Relaxed structures from a DFT study of interstitial Ni at the 30° Shockley partial in Si (Fd-3m)

They can include metastable forms and reference structures, such as a clean host or a free molecule. Learned potentials proposed many of the starting structures, and made any amorphous part.

The defect in the dipole's cell (NiSi576, charge -2), relaxed in r2SCAN:
577
Lattice="20.5541 -18.8822 0.9265 19.5229 18.8822 -0.7957 0 0 15.3992" pbc="T T T"
Si 11.987 9.022 -0.326
Si 27.565 9.823 -0.264
Si 16.495 5.885 -0.16
Si 25.377 6.671 -0.182
Si 25.359 9.02 -0.187
Si 14.231 9.792 -0.219
Si 14.26 12.155 -0.203
Si 21.014 2.74 -0.056
Si 16.548 3.529 -0.091
Si 23.222 3.531 -0.082
Si 23.167 5.883 -0.134
Si 18.719 6.667 -0.132
Si 18.701 9.023 -0.146
Si 20.925 9.806 -0.14
Si 20.934 12.162 -0.108
Si 23.155 12.947 -0.132
Si 16.492 12.959 -0.118
Si 23.19 15.304 -0.063
Si 16.538 15.325 -0.048
Si 18.789 16.106 -0.017
Si 12.384 -0.414 0.149
Si 18.917 -0.4 0.081
Si 14.556 0.387 0.074
Si 21.121 0.387 0.057
Si 25.756 -2.744 0.247
Si 12.428 -2.78 0.275
Si 28.082 -6.667 0.398
Si 10.288 -6.033 0.441
Si 10.287 -3.724 0.443
Si 30.285 -3.454 0.407
Si 30.315 -5.845 0.494
Si 8.048 -6.727 0.559
Si 5.876 -2.776 0.676
Si 32.553 -2.772 0.779
Si 5.952 -0.396 0.854
Si 3.787 0.406 0.946
Si 39.539 -0.409 1.073
Si 37.341 0.382 1.136
Si 4.065 2.76 1.169
Si 6.334 3.525 1.25
Si 32.854 -0.433 1.341
Si 6.378 5.888 1.324
Si 33.098 3.642 1.414
Si 33.128 5.975 1.476
Si 8.626 6.641 1.518
Si 28.698 6.716 1.607
Si 28.688 9.055 1.633
Si 10.867 9.824 1.574
Si 9.189 -0.624 1.724
Si 10.951 2.691 1.679
Si 30.908 2.86 1.653
Si 13.132 5.876 1.675
Si 26.501 5.897 1.731
Si 15.353 9.025 1.727
Si 24.249 9.799 1.747
Si 24.345 2.745 1.842
Si 13.174 3.514 1.76
Si 26.544 3.544 1.78
Si 19.837 5.88 1.801
Si 15.363 6.664 1.75
Si 22.054 6.664 1.792
Si 22.033 9.017 1.781
Si 17.584 9.809 1.775
Si 24.251 12.147 1.775
Si 17.601 12.169 1.806
Si 19.831 12.953 1.826
Si 28.837 -0.375 1.929
Si 24.477 0.393 1.932
Si 17.676 2.741 1.855
Si 19.893 3.526 1.859
Si 19.88 15.31 1.9
Si 22.107 16.105 1.885
Si 15.601 -0.403 2.046
Si 22.272 -0.4 1.973
Si 11.251 0.366 2.046
Si 17.806 0.39 2.004
Si 17.962 -16.124 2.1
Si 20.188 -15.322 2.085
Si 20.183 -3.536 2.118
Si 15.732 -2.755 2.137
Si 22.4 -2.752 2.12
Si 20.242 -12.963 2.158
Si 22.473 -12.18 2.174
Si 15.825 -12.15 2.209
Si 15.826 -9.802 2.236
Si 22.491 -9.82 2.204
Si 18.044 -9.022 2.2
Si 24.724 -9.042 2.249
Si 18.022 -6.671 2.188
Si 24.713 -6.68 2.226
Si 20.24 -5.889 2.177
Si 13.533 -3.553 2.201
Si 26.895 -3.527 2.211
Si 13.575 -5.905 2.251
Si 26.943 -5.889 2.298
Si 9.171 -2.884 2.335
Si 29.116 -2.702 2.281
Si 30.913 0.594 2.262
Si 29.194 -9.862 2.399
Si 11.386 -9.06 2.352
Si 11.377 -6.722 2.377
Si 31.433 -6.681 2.455
Si 6.941 -5.958 2.503
Si 33.657 -3.682 2.642
Si 6.962 -3.619 2.551
Si 33.701 -6.001 2.66
Si 7.257 0.362 2.704
Si 35.986 -2.808 2.82
Si 2.714 -0.409 2.864
Si 0.523 0.397 2.916
Si 36.256 -0.394 3.064
Ni 34.11 -1.546 3.23
Si 34.145 0.636 3.154
Si 7.48 2.702 3.158
Si 34.206 2.948 3.329
Si 32.023 6.726 3.429
Si 9.752 3.43 3.538
Si 29.791 3.71 3.54
Si 9.753 5.821 3.476
Si 29.787 6.021 3.543
Si 11.987 9.024 3.528
Si 11.987 6.645 3.575
Si 14.229 9.8 3.647
Si 27.58 9.809 3.585
Si 14.316 2.732 3.725
Si 27.649 2.769 3.705
Si 16.49 5.88 3.691
Si 23.176 5.883 3.714
Si 18.715 6.665 3.718
Si 25.388 6.674 3.665
Si 18.7 9.022 3.703
Si 25.365 9.024 3.661
Si 20.925 9.807 3.709
Si 14.261 12.165 3.688
Si 20.94 12.164 3.739
Si 23.163 12.949 3.716
Si 16.497 12.952 3.739
Si 27.701 0.403 3.828
Si 21.022 2.742 3.792
Si 16.541 3.523 3.761
Si 23.23 3.529 3.766
Si 16.543 15.312 3.816
Si 23.212 15.307 3.782
Si 18.783 16.107 3.839
Si 18.957 -0.397 3.92
Si 25.527 -0.396 3.902
Si 21.161 0.389 3.896
Si 21.276 -16.117 4.002
Si 23.519 -15.323 4.028
Si 19.063 -2.75 4.033
Si 14.446 0.384 3.954
Si 16.922 -15.273 4.051
Si 23.579 -12.963 4.102
Si 16.934 -12.925 4.119
Si 19.153 -12.155 4.092
Si 19.156 -9.802 4.122
Si 21.38 -9.027 4.126
Si 21.359 -6.673 4.111
Si 16.909 -5.891 4.115
Si 23.584 -5.895 4.136
Si 16.855 -3.54 4.061
Si 23.528 -3.539 4.066
Si 12.421 -2.776 4.132
Si 25.747 -2.743 4.103
Si 12.233 -0.431 4.054
Si 25.822 -12.189 4.166
Si 12.508 -9.826 4.25
Si 25.848 -9.821 4.187
Si 14.716 -9.026 4.172
Si 14.698 -6.678 4.165
Si 28.095 -6.656 4.247
Si 28.088 -9.037 4.298
Si 10.245 -5.912 4.299
Si 30.333 -5.83 4.341
Si 10.228 -3.551 4.308
Si 30.341 -3.437 4.259
Si 8.046 -6.726 4.41
Si 5.916 -2.795 4.518
Si 32.633 -2.749 4.614
Si 6.132 -0.433 4.643
Si 3.924 0.389 4.75
Si 30.95 0.593 4.708
Si 33.024 -0.371 5.026
Si 39.487 -0.407 4.96
Si 37.295 0.404 5.029
Si 4.085 2.754 5.008
Si 6.349 3.517 5.083
Si 6.389 5.886 5.165
Si 33.114 3.657 5.295
Si 33.134 5.986 5.343
Si 30.931 2.851 5.369
Si 8.634 6.647 5.363
Si 10.874 9.843 5.425
Si 10.923 2.676 5.546
Si 13.123 5.864 5.529
Si 28.694 6.72 5.505
Si 28.687 9.057 5.506
Si 13.159 3.498 5.615
Si 26.537 3.547 5.63
Si 19.839 5.881 5.648
Si 26.495 5.899 5.588
Si 15.358 6.654 5.603
Si 22.056 6.664 5.638
Si 15.353 9.015 5.58
Si 22.032 9.016 5.63
Si 17.585 9.801 5.626
Si 24.248 9.796 5.596
Si 24.247 12.145 5.629
Si 28.987 -0.357 5.683
Si 17.681 2.742 5.702
Si 24.339 2.746 5.699
Si 19.896 3.527 5.706
Si 17.609 12.161 5.657
Si 19.837 12.952 5.673
Si 19.891 15.31 5.743
Si 22.12 16.106 5.727
Si 17.829 0.391 5.825
Si 24.446 0.394 5.824
Si 20.186 -15.315 5.943
Si 15.634 -0.403 5.851
Si 22.25 -0.401 5.85
Si 17.957 -16.109 5.968
Si 20.241 -12.957 6.012
Si 22.471 -12.173 6.028
Si 18.021 -6.669 6.043
Si 20.239 -5.889 6.03
Si 13.54 -3.557 6.05
Si 20.181 -3.536 5.971
Si 15.737 -2.756 5.979
Si 22.396 -2.753 5.973
Si 11.097 0.347 5.996
Si 15.83 -12.143 6.061
Si 15.828 -9.797 6.089
Si 22.493 -9.813 6.055
Si 18.045 -9.02 6.053
Si 24.727 -9.034 6.101
Si 24.721 -6.671 6.075
Si 13.58 -5.908 6.094
Si 26.954 -5.878 6.145
Si 26.919 -3.511 6.057
Si 29.155 -2.688 6.117
Si 29.202 -9.853 6.248
Si 11.386 -9.063 6.18
Si 11.381 -6.727 6.179
Si 31.441 -6.655 6.307
Si 9.144 -2.872 6.313
Si 6.935 -5.961 6.357
Si 6.944 -3.624 6.43
Si 33.684 -5.892 6.513
Si 33.723 -3.519 6.577
Si 35.986 -2.762 6.668
Si 2.776 -0.407 6.662
Si 0.583 0.398 6.725
Si 7.093 0.392 6.657
Si 36.156 -0.399 6.939
Si 9.146 -0.62 6.968
Si 33.954 0.429 7.05
Si 7.452 2.722 7.027
Si 34.166 2.792 7.177
Si 9.746 5.829 7.329
Si 32.022 6.735 7.288
Si 9.736 3.441 7.394
Si 29.849 3.54 7.374
Si 29.829 5.904 7.385
Si 11.984 6.649 7.425
Si 11.988 9.028 7.374
Si 27.565 9.823 7.436
Si 27.655 2.766 7.548
Si 16.496 5.883 7.541
Si 25.378 6.671 7.517
Si 25.359 9.02 7.512
Si 14.228 9.81 7.488
Si 14.252 12.179 7.509
Si 27.846 0.42 7.622
Si 14.329 2.732 7.571
Si 21.014 2.741 7.644
Si 16.549 3.528 7.609
Si 23.222 3.531 7.617
Si 23.167 5.883 7.565
Si 18.72 6.666 7.568
Si 18.702 9.022 7.555
Si 20.926 9.806 7.56
Si 20.936 12.163 7.592
Si 23.156 12.948 7.568
Si 16.495 12.954 7.578
Si 23.192 15.304 7.637
Si 25.633 -0.395 7.722
Si 16.552 15.314 7.65
Si 18.796 16.106 7.682
Si 21.291 -16.116 7.846
Si 12.384 -0.414 7.849
Si 18.917 -0.4 7.78
Si 14.556 0.387 7.774
Si 21.121 0.387 7.756
Si 16.866 -15.305 7.909
Si 23.532 -15.325 7.868
Si 23.586 -12.965 7.946
Si 19.137 -12.169 7.945
Si 16.846 -3.538 7.913
Si 23.535 -3.535 7.913
Si 19.054 -2.751 7.884
Si 25.761 -2.743 7.946
Si 16.914 -12.95 7.973
Si 25.829 -12.195 8.011
Si 19.152 -9.813 7.973
Si 25.85 -9.826 8.035
Si 14.71 -9.028 8.025
Si 21.377 -9.031 7.977
Si 14.688 -6.68 8.018
Si 21.362 -6.674 7.96
Si 16.9 -5.89 7.967
Si 23.588 -5.892 7.984
Si 12.428 -2.78 7.975
Si 12.492 -9.804 8.106
Si 28.087 -9.04 8.147
Si 28.088 -6.66 8.098
Si 10.289 -6.033 8.142
Si 10.287 -3.725 8.143
Si 30.323 -3.442 8.127
Si 30.322 -5.833 8.196
Si 8.048 -6.727 8.259
Si 5.877 -2.776 8.376
Si 32.594 -2.712 8.506
Si 5.953 -0.395 8.554
Si 3.788 0.407 8.646
Si 39.55 -0.408 8.771
Si 37.36 0.398 8.826
Si 4.067 2.762 8.869
Si 6.336 3.527 8.949
Si 32.82 -0.374 8.983
Si 6.381 5.892 9.024
Si 33.113 3.611 9.141
Si 33.134 5.951 9.186
Si 8.63 6.648 9.217
Si 30.904 2.873 9.35
Si 28.697 6.715 9.307
Si 28.687 9.054 9.332
Si 10.875 9.84 9.273
Si 9.189 -0.623 9.424
Si 10.951 2.692 9.379
Si 13.133 5.876 9.374
Si 26.5 5.897 9.431
Si 15.363 6.666 9.449
Si 15.352 9.028 9.425
Si 24.249 9.799 9.447
Si 24.344 2.745 9.541
Si 13.175 3.515 9.459
Si 26.542 3.545 9.478
Si 19.837 5.88 9.501
Si 22.054 6.664 9.492
Si 22.033 9.016 9.481
Si 17.584 9.809 9.475
Si 24.252 12.147 9.475
Si 17.601 12.169 9.506
Si 19.831 12.953 9.525
Si 28.826 -0.376 9.631
Si 24.474 0.392 9.63
Si 17.677 2.739 9.555
Si 19.893 3.526 9.559
Si 19.882 15.31 9.6
Si 22.109 16.105 9.586
Si 15.602 -0.403 9.745
Si 22.27 -0.401 9.672
Si 11.251 0.367 9.746
Si 17.807 0.389 9.703
Si 17.965 -16.114 9.802
Si 20.191 -15.319 9.785
Si 20.182 -3.537 9.817
Si 15.732 -2.755 9.837
Si 22.398 -2.753 9.817
Si 20.243 -12.962 9.858
Si 15.822 -12.153 9.913
Si 22.474 -12.179 9.874
Si 15.825 -9.805 9.938
Si 22.492 -9.82 9.904
Si 18.043 -9.025 9.901
Si 24.724 -9.042 9.949
Si 18.022 -6.673 9.888
Si 24.712 -6.68 9.925
Si 20.239 -5.891 9.877
Si 13.533 -3.553 9.902
Si 26.899 -3.527 9.911
Si 13.575 -5.905 9.952
Si 26.942 -5.889 9.997
Si 9.171 -2.883 10.034
Si 29.123 -2.704 9.986
Si 30.887 0.613 9.96
Si 29.2 -9.853 10.099
Si 11.385 -9.058 10.058
Si 11.376 -6.721 10.08
Si 31.445 -6.66 10.154
Si 6.941 -5.958 10.203
Si 6.963 -3.619 10.251
Si 33.693 -5.904 10.351
Si 33.736 -3.537 10.414
Si 7.257 0.362 10.404
Si 36.005 -2.773 10.51
Si 2.716 -0.408 10.564
Si 0.526 0.397 10.617
Si 36.284 -0.418 10.742
Si 34.118 0.382 10.842
Si 7.481 2.703 10.857
Si 34.197 2.764 11.016
Si 32.027 6.717 11.13
Si 9.752 3.431 11.237
Si 29.788 3.715 11.241
Si 9.753 5.822 11.174
Si 29.786 6.024 11.244
Si 11.988 9.026 11.225
Si 11.988 6.647 11.273
Si 14.226 9.81 11.338
Si 27.579 9.808 11.285
Si 14.316 2.732 11.424
Si 27.646 2.771 11.404
Si 16.49 5.878 11.388
Si 23.176 5.883 11.414
Si 18.715 6.665 11.418
Si 25.387 6.674 11.365
Si 18.7 9.023 11.403
Si 25.364 9.024 11.361
Si 20.925 9.807 11.409
Si 14.246 12.179 11.362
Si 20.94 12.164 11.439
Si 23.163 12.949 11.415
Si 16.488 12.954 11.434
Si 27.689 0.404 11.527
Si 21.022 2.741 11.492
Si 16.542 3.522 11.459
Si 23.23 3.529 11.466
Si 16.54 15.314 11.511
Si 23.212 15.307 11.483
Si 18.781 16.105 11.539
Si 18.957 -0.398 11.62
Si 25.518 -0.398 11.601
Si 21.161 0.389 11.596
Si 21.276 -16.117 11.703
Si 23.519 -15.324 11.728
Si 19.062 -2.751 11.733
Si 14.446 0.384 11.654
Si 16.882 -15.314 11.751
Si 16.919 -12.957 11.818
Si 23.579 -12.965 11.802
Si 19.139 -12.172 11.792
Si 19.149 -9.816 11.822
Si 21.374 -9.035 11.825
Si 21.355 -6.679 11.81
Si 16.909 -5.892 11.815
Si 23.58 -5.899 11.835
Si 16.855 -3.541 11.76
Si 23.522 -3.543 11.763
Si 12.421 -2.775 11.832
Si 25.739 -2.745 11.797
Si 12.233 -0.43 11.754
Si 25.822 -12.191 11.866
Si 25.846 -9.823 11.887
Si 14.716 -9.027 11.872
Si 14.698 -6.679 11.865
Si 28.089 -6.662 11.947
Si 12.51 -9.832 11.951
Si 28.086 -9.041 11.997
Si 10.244 -5.909 11.999
Si 30.326 -5.843 12.041
Si 10.228 -3.549 12.008
Si 30.333 -3.455 11.97
Si 8.046 -6.726 12.111
Si 5.916 -2.795 12.218
Si 32.617 -2.735 12.333
Si 6.132 -0.433 12.343
Si 30.928 0.605 12.416
Si 3.923 0.389 12.451
Si 32.977 -0.409 12.742
Si 39.489 -0.408 12.661
Si 37.296 0.395 12.727
Si 4.085 2.753 12.708
Si 6.349 3.516 12.782
Si 6.388 5.884 12.864
Si 33.131 3.607 12.964
Si 33.141 5.948 13.031
Si 30.929 2.859 13.071
Si 8.633 6.644 13.062
Si 10.872 9.837 13.123
Si 10.923 2.676 13.245
Si 13.123 5.864 13.226
Si 28.694 6.72 13.206
Si 28.687 9.057 13.207
Si 13.159 3.498 13.314
Si 26.537 3.548 13.331
Si 19.839 5.881 13.348
Si 26.495 5.9 13.288
Si 15.358 6.653 13.297
Si 22.056 6.664 13.337
Si 15.353 9.013 13.269
Si 22.032 9.016 13.329
Si 17.583 9.805 13.325
Si 24.248 9.796 13.296
Si 24.247 12.145 13.329
Si 28.972 -0.357 13.379
Si 17.681 2.743 13.401
Si 24.339 2.746 13.4
Si 19.896 3.527 13.406
Si 17.603 12.166 13.356
Si 19.835 12.951 13.372
Si 19.887 15.308 13.444
Si 22.117 16.105 13.426
Si 17.829 0.391 13.525
Si 24.444 0.393 13.526
Si 20.181 -15.32 13.642
Si 15.634 -0.403 13.551
Si 22.248 -0.402 13.551
Si 17.952 -16.118 13.661
Si 20.237 -12.962 13.711
Si 22.468 -12.176 13.727
Si 18.02 -6.673 13.742
Si 20.237 -5.892 13.73
Si 13.54 -3.556 13.749
Si 20.179 -3.538 13.67
Si 15.738 -2.755 13.678
Si 22.394 -2.754 13.672
Si 11.097 0.347 13.695
Si 15.827 -12.155 13.757
Si 15.826 -9.806 13.787
Si 22.49 -9.817 13.754
Si 18.043 -9.026 13.752
Si 24.724 -9.037 13.8
Si 24.716 -6.674 13.774
Si 13.58 -5.907 13.793
Si 26.948 -5.882 13.844
Si 26.902 -3.515 13.75
Si 29.13 -2.691 13.809
Si 29.199 -9.857 13.947
Si 11.385 -9.061 13.875
Si 11.38 -6.725 13.877
Si 31.437 -6.664 14.007
Si 9.144 -2.871 14.013
Si 6.934 -5.961 14.057
Si 6.944 -3.624 14.13
Si 33.683 -5.908 14.207
Si 33.719 -3.54 14.267
Si 35.978 -2.765 14.366
Si 2.773 -0.407 14.362
Si 0.579 0.396 14.429
Si 7.093 0.391 14.357
Si 36.146 -0.403 14.636
Si 9.146 -0.619 14.668
Si 7.451 2.721 14.727
Si 33.935 0.395 14.776
Si 34.156 2.766 14.876
Si 9.745 5.826 15.028
Si 32.023 6.731 14.967
Si 9.736 3.439 15.094
Si 29.851 3.539 15.079
Si 29.83 5.903 15.086
Si 11.983 6.644 15.124
Si 27.656 2.766 15.248
Si 27.845 0.421 15.325
Si 14.329 2.732 15.27
Si 25.632 -0.395 15.423
Si 21.289 -16.117 15.545
Si 16.857 -15.322 15.606
Si 23.53 -15.327 15.568
Si 23.584 -12.967 15.645
Si 19.133 -12.175 15.644
Si 16.847 -3.538 15.612
Si 23.532 -3.536 15.613
Si 19.055 -2.751 15.584
Si 16.909 -12.962 15.67
Si 25.827 -12.198 15.71
Si 19.15 -9.817 15.672
Si 25.846 -9.829 15.734
Si 14.71 -9.029 15.721
Si 21.374 -9.034 15.676
Si 14.688 -6.68 15.716
Si 21.36 -6.676 15.659
Si 16.9 -5.891 15.666
Si 23.586 -5.894 15.684
Si 12.492 -9.807 15.796
Si 28.083 -9.046 15.846
